Relaxed structures: R-3m NaHoS2(10-14) on F-43m AlP(110)

2 cells of NaHoS2(10-14) on 3 of AlP(110), with [1-210] along [1-10]; the film is strained by +2.8% and −1.8% in the plane and −0.1% along its normal. The learned potential PET-MAD placed the film on the substrate, for up to three pairs of terminations. DFT then relaxed up to 6 Å on each side of the interface, with the rest of the substrate held and the rest of the film rigid, and the same atoms of each slab alone.

The interface (30 Al, 14 Ho, 14 Na, 30 P and 28 S atoms), relaxed in r2SCAN+rVV10:
116
Lattice="3.8633 0 0 0 16.3908 0 0 0 50.4" pbc="T T F"
P 3.858 1.223 6.679
P 3.858 6.686 6.679
P 3.858 12.15 6.679
Al 1.927 2.326 7.286
Al 1.927 7.79 7.286
Al 1.927 13.253 7.286
Al 3.863 0.003 8.701
Al 3.863 5.466 8.701
Al 3.863 10.93 8.701
P 1.93 4.099 8.795
P 1.93 9.562 8.795
P 1.93 15.026 8.795
P 0 1.342 10.694
Al 1.933 2.717 10.733
P 0 6.806 10.694
Al 1.933 8.181 10.733
P 0 12.269 10.694
Al 1.933 13.644 10.733
Al 0 0 12.641
P 1.932 4.098 12.641
Al 0 5.464 12.641
P 1.932 9.561 12.641
Al 0 10.927 12.641
P 1.932 15.025 12.641
P 0 1.366 14.572
Al 1.932 2.732 14.572
P 0 6.83 14.572
Al 1.932 8.195 14.572
P 0 12.293 14.572
Al 1.932 13.659 14.572
Al 0 0 16.504
P 1.932 4.098 16.504
Al 0 5.464 16.504
P 1.932 9.561 16.504
Al 0 10.927 16.504
P 1.932 15.025 16.504
P 0 1.366 18.436
Al 1.932 2.732 18.436
P 0 6.83 18.436
Al 1.932 8.195 18.436
P 0 12.293 18.436
Al 1.932 13.659 18.436
P 1.932 4.11 20.314
Al 0 5.43 20.328
P 1.932 9.614 20.323
Al 0 10.98 20.444
P 1.932 14.976 20.419
Al 0.001 16.385 20.39
Al 1.932 8.078 22.084
P 0.001 1.514 22.225
P 0 6.772 22.25
Al 1.932 2.864 22.306
Al 1.933 13.648 22.418
P 0.001 12.235 22.548
Al 0.001 0.161 24.103
P 1.932 9.219 24.076
Al 0 5.397 24.19
Al 0.001 10.465 24.241
P 1.933 15.192 24.181
P 1.932 4.136 24.26
S 0.001 1.278 26.247
S 0.001 6.36 26.554
Ho 1.932 8.286 26.659
S 0.001 10.242 26.721
Na 1.934 3.33 26.796
Ho 1.933 15.848 26.792
Na 1.933 12.173 26.892
S 0.001 14.039 27.043
S 1.933 7.937 29.411
Ho 0.001 6.044 29.458
S 1.933 16.126 29.522
Na 0.001 1.807 29.599
S 1.933 4.101 29.551
Na 0.001 10.17 29.597
Ho 0.001 14.188 29.643
S 1.933 12.268 29.719
S 0.001 5.963 32.294
S 0.001 14.158 32.294
S 0 2.075 32.443
Ho 1.933 4.02 32.367
Na 1.933 8.118 32.368
S 0 10.27 32.443
Ho 1.933 12.215 32.367
Na 1.933 16.313 32.368
S 1.933 3.968 35.09
S 1.933 12.163 35.09
S 1.932 0.08 35.24
Ho 0.001 2.025 35.164
Na 0.001 6.123 35.165
S 1.932 8.275 35.24
Ho 0.001 10.22 35.164
Na 0.001 14.318 35.165
S 0.001 1.973 37.887
S 0.001 10.168 37.887
Ho 1.933 0.03 37.96
Na 1.933 4.128 37.961
S 0 6.28 38.036
Ho 1.933 8.225 37.96
Na 1.933 12.323 37.961
S 0 14.476 38.036
S 1.932 8.16 40.707
S 1.932 16.355 40.707
Na 3.863 2.112 40.8
S 1.932 4.29 40.789
Ho 0.001 6.245 40.794
Na 3.863 10.308 40.8
S 1.932 12.485 40.789
Ho 0.001 14.44 40.794
Ho 1.934 4.12 43.433
Ho 1.934 12.315 43.433
S 0.002 6.08 43.526
S 0.002 14.275 43.526
Na 1.936 0.157 43.594
Na 1.936 8.353 43.594
S 0.003 2.313 43.708
S 0.003 10.508 43.708

The strained slab of R-3m NaHoS2(10-14) alone (14 Ho, 14 Na and 28 S atoms), relaxed in r2SCAN+rVV10:
56
Lattice="3.8633 0 0 0 16.3908 0 0 0 30.24" pbc="T T F"
S 0.002 1.677 6.609
S 0.002 9.873 6.609
Na 1.934 3.844 6.704
Na 1.934 12.04 6.704
S 0.002 6.139 6.783
S 0.002 14.335 6.783
Ho 1.933 8.079 6.898
Ho 1.933 16.274 6.898
Na 0.001 1.911 9.495
Ho 0.001 5.969 9.505
S 1.933 7.91 9.51
Na 0.001 10.106 9.495
Ho 0.001 14.164 9.505
S 1.933 16.105 9.51
S 1.933 4.073 9.592
S 1.933 12.268 9.592
S 0.001 5.937 12.249
S 0.001 14.133 12.249
Ho 1.933 3.994 12.322
Na 1.933 8.092 12.323
Ho 1.933 12.19 12.322
Na 1.933 16.288 12.323
S 0 2.049 12.398
S 0 10.245 12.398
S 1.933 3.942 15.045
S 1.933 12.137 15.045
Ho 0.001 1.999 15.119
Na 0.001 6.097 15.12
Ho 0.001 10.195 15.119
Na 0.001 14.293 15.12
S 1.932 0.054 15.195
S 1.932 8.25 15.195
S 0.001 1.947 17.842
S 0.001 10.142 17.842
Ho 1.933 0.004 17.915
Na 1.933 4.102 17.916
Ho 1.933 8.2 17.915
Na 1.933 12.297 17.916
S 0 6.255 17.991
S 0 14.45 17.991
S 1.932 4.264 20.744
Ho 0.001 6.219 20.748
S 1.932 8.134 20.662
S 1.932 12.46 20.744
Ho 0.001 14.415 20.748
S 1.932 16.329 20.662
Na 3.863 2.087 20.755
Na 3.863 10.282 20.755
Ho 1.934 4.094 23.388
Ho 1.934 12.29 23.388
Na 1.936 0.132 23.549
S 0.002 6.054 23.481
Na 1.936 8.327 23.549
S 0.002 14.25 23.481
S 0.003 2.287 23.663
S 0.003 10.483 23.663
